Relaxed crystal structures

Hf3N4 (I-43m), relaxed in r2SCAN:
{"group": "I-43m", "cell": {"a": 9.072}, "sites": [["Hf", "24g", 0.1231, 0.1231, 0.3658], ["N", "8c", 0.147, 0.147, 0.147], ["N", "24g", 0.1252, 0.1252, 0.6103]]}

Cu3Zn4 (I-43m), relaxed in r2SCAN:
{"group": "I-43m", "cell": {"a": 9.096}, "sites": [["Cu", "24g", 0.095, 0.095, 0.2863], ["Zn", "8c", 0.3592, 0.3592, 0.3592], ["Zn", "24g", 0.3607, 0.3607, 0.06]]}

MgCu3Zn3 (I-43m), relaxed in r2SCAN:
{"group": "I-43m", "cell": {"a": 9.212}, "sites": [["Cu", "24g", 0.0974, 0.0974, 0.2891], ["Mg", "8c", 0.35, 0.35, 0.35], ["Zn", "24g", 0.3613, 0.3613, 0.0524]]}

V3ON3 (I-4), relaxed in r2SCAN:
{"group": "I-4", "cell": {"a": 8.105, "c": 8.292}, "sites": [["V", "8g", 0.1061, 0.1391, 0.1278], ["V", "8g", 0.1087, 0.3725, 0.4057], ["V", "8g", 0.1306, 0.361, 0.871], ["O", "8g", 0.1333, 0.1422, 0.3576], ["N", "8g", 0.1182, 0.3781, 0.1217], ["N", "8g", 0.1242, 0.374, 0.6246], ["N", "8g", 0.1242, 0.8734, 0.1225]]}

V3ON3 (I-4), no spin, relaxed in r2SCAN:
{"group": "I-4", "cell": {"a": 8.071, "c": 8.151}, "sites": [["V", "8g", 0.1085, 0.1396, 0.1268], ["V", "8g", 0.1102, 0.3719, 0.4009], ["V", "8g", 0.1307, 0.3623, 0.866], ["O", "8g", 0.1328, 0.1371, 0.3613], ["N", "8g", 0.1201, 0.376, 0.1229], ["N", "8g", 0.1251, 0.3739, 0.6262], ["N", "8g", 0.1252, 0.873, 0.1239]]}

Ce3ON3 (I-43m), relaxed in r2SCAN:
{"group": "I-43m", "cell": {"a": 10.162}, "sites": [["Ce", "24g", 0.1228, 0.1228, 0.3725], ["O", "8c", 0.1601, 0.1601, 0.1601], ["N", "24g", 0.1281, 0.1281, 0.5934]]}

Sc3Te4 (I-43m), relaxed in r2SCAN:
{"group": "I-43m", "cell": {"a": 11.737}, "sites": [["Sc", "24g", 0.1269, 0.1269, 0.3694], ["Te", "8c", 0.1262, 0.1262, 0.1262], ["Te", "24g", 0.1237, 0.1237, 0.6252]]}

Cr3Te4 (I-43m), relaxed in r2SCAN:
{"group": "I-43m", "cell": {"a": 11.282}, "sites": [["Cr", "24g", 0.1269, 0.1269, 0.3683], ["Te", "8c", 0.1285, 0.1285, 0.1285], ["Te", "24g", 0.1244, 0.1244, 0.6143]]}

Zr3As3Te (I-43m), relaxed in r2SCAN:
{"group": "I-43m", "cell": {"a": 10.927}, "sites": [["Zr", "24g", 0.1251, 0.1251, 0.3805], ["Te", "8c", 0.1177, 0.1177, 0.1177], ["As", "24g", 0.1247, 0.1247, 0.6325]]}

Ti3As3Te (I-43m), relaxed in PBEsol:
{"group": "I-43m", "cell": {"a": 10.204}, "sites": [["Ti", "24g", 0.1259, 0.1259, 0.3876], ["Te", "8c", 0.1203, 0.1203, 0.1203], ["As", "24g", 0.1234, 0.1234, 0.6404]]}

Hf3As3Te (I-43m), relaxed in r2SCAN:
{"group": "I-43m", "cell": {"a": 10.828}, "sites": [["Hf", "24g", 0.125, 0.125, 0.3812], ["Te", "8c", 0.1185, 0.1185, 0.1185], ["As", "24g", 0.1248, 0.1248, 0.6326]]}
